Relaxed surfaces of Au5Tl3S4 (R-3m)

Miller indices refer to the conventional cell with roughly a = 15.4 Å, c = 9.5 Å. A slab's termination, or an adsorbate's site, needn't be the most stable one. Unless it was free, the lattice is the bulk crystal's, which may come from another functional.

A (10-11) slab (40 Au, 32 S and 24 Tl atoms), relaxed in r2SCAN with the first 36 atoms held:
96
Lattice="9.2733 0 0 -3.6162 17.6627 0 0 0 30.2707" pbc="T T F"
S 3.989 0.678 12.952
S 0.967 5.24 12.952
Au 3.282 5.189 13.033
Au 6.159 7.288 13.033
S 6.817 9.509 12.952
Au 6.111 14.02 13.033
S 3.795 14.071 12.952
Au -0.285 16.119 13.033
S 8.901 0.51 13.22
S 2.456 9.342 13.22
S 5.597 5.038 13.275
S -0.848 13.869 13.275
Tl 1.808 2.391 14.208
Tl 0 7.839 14.208
Tl 4.637 11.222 14.208
Tl 2.828 16.67 14.208
Au 6.445 3.876 15.135
Au 3.222 8.292 15.135
Au 0 12.707 15.135
Au -3.222 17.123 15.135
Tl 1.808 5.361 16.063
Tl 6.445 8.745 16.063
Tl 4.637 14.192 16.063
Tl 0 17.576 16.063
S 7.292 2.714 16.996
S 0.848 11.546 16.996
S 3.989 7.242 17.051
S -2.456 16.073 17.051
Au 6.73 0.464 17.237
Au 0.334 2.563 17.237
Au 0.285 9.295 17.237
Au 3.162 11.395 17.237
S 2.65 2.513 17.319
S -0.372 7.074 17.319
S 5.478 11.344 17.319
S 2.456 15.906 17.319
Tl -0.053 4.194 7.728
Tl 2.776 13.026 7.728
Tl 4.882 1.71 7.794
Tl -1.563 10.541 7.794
S -0.284 6.988 8.819
S 2.545 15.82 8.819
S 2.714 3.023 9.147
Au 2.023 7.569 9.087
S 5.542 11.854 9.147
Au 4.852 16.401 9.087
S 6.947 3.197 9.217
S 0.502 12.028 9.217
Au 6.758 7.575 9.307
Au 0.313 16.407 9.307
Au 3.71 5.068 9.546
Au -2.735 13.9 9.546
S 4.403 7.3 9.571
S -2.042 16.131 9.571
Au 0.279 6.072 10.91
Au 3.107 14.903 10.91
Au 3.328 1.736 10.993
Au 6.156 10.567 10.993
Tl 6.518 0.744 11.081
Tl 0.19 2.828 11.08
Tl 0.073 9.575 11.081
Tl 3.018 11.66 11.08
Au 6.253 4.149 11.211
Au -0.192 12.98 11.211
Au 3.586 8.236 11.537
Au -2.859 17.068 11.537
Au 3.304 8.469 18.881
Au -3.14 17.301 18.881
Au 6.388 3.37 19.054
Tl 3.361 4.959 19.118
Au -0.057 12.202 19.054
Tl 6.19 13.79 19.118
Au 3.525 1.438 19.167
Tl 6.409 6.861 19.235
Au 6.353 10.269 19.167
Tl -0.036 15.693 19.235
Au 0.394 6.147 19.295
Au 3.223 14.979 19.295
Au 6.896 0.609 20.741
Au 0.452 9.44 20.741
S -0.063 0.541 20.927
Au 0.6 2.75 20.939
S 2.766 9.372 20.927
Au 3.428 11.582 20.939
S 4.574 0.377 20.955
S -1.87 9.208 20.955
S 5.618 4.2 21.109
S -0.827 13.031 21.109
S 0.895 5.064 21.32
S 3.724 13.896 21.32
Au 7.825 4.772 21.423
Au 1.38 13.604 21.423
Tl 3.461 2.582 22.423
Tl 6.29 11.414 22.423
Tl -0.433 7.405 22.816
Tl 2.396 16.236 22.816

A (10-11) slab (20 Au, 16 S and 12 Tl atoms), relaxed in r2SCAN with the first 18 atoms held:
48
Lattice="9.2733 0 0 -2.8285 8.8314 0 0 0 29.3434" pbc="T T F"
Au 3.331 1.543 13.033
Au 0.454 3.643 13.033
S 7.411 3.592 12.952
S 1.16 8.154 12.952
S 6.072 8.321 13.22
S 2.768 3.794 13.275
Tl 6.445 0.993 14.208
Tl -1.02 6.44 14.208
Au 0.394 0.54 15.135
Au 3.616 4.955 15.135
Tl 3.616 0.087 16.063
Tl -1.02 3.47 16.063
S 4.464 6.117 16.996
S 1.16 1.59 17.051
Au 6.778 6.268 17.237
Au 3.902 8.367 17.237
S 6.072 1.757 17.319
S -0.179 6.319 17.319
Tl 6.377 3.892 7.955
Tl 1.761 7.26 7.955
Au 2.85 3.905 8.707
S 0.76 1.041 9.068
Au 5.722 7.841 9.102
S 4.241 5.812 9.167
Au 3.102 1.249 9.302
S 5.414 1.456 9.275
Au 0.243 3.335 9.302
S -0.264 5.601 9.275
Au 6.415 2.552 11.099
Au 0.474 6.888 11.099
Au 0.398 0.546 11.32
Au 3.566 4.886 11.335
Tl 6.659 5.906 11.303
Tl 3.593 8.143 11.303
Au 0.298 0.409 18.826
Au 3.923 5.376 19.143
Au 6.882 2.791 19.209
Au 0.558 7.406 19.209
Tl 3.654 2.06 19.315
Tl 0.847 4.108 19.315
Au 6.841 6.137 20.617
Au 3.757 8.387 20.617
S 6.058 8.301 20.804
S 7.707 4.003 20.974
S 1.461 8.561 20.974
S 3.283 4.499 21.184
Tl 5.597 4.383 22.857
Tl 2.467 6.667 22.857
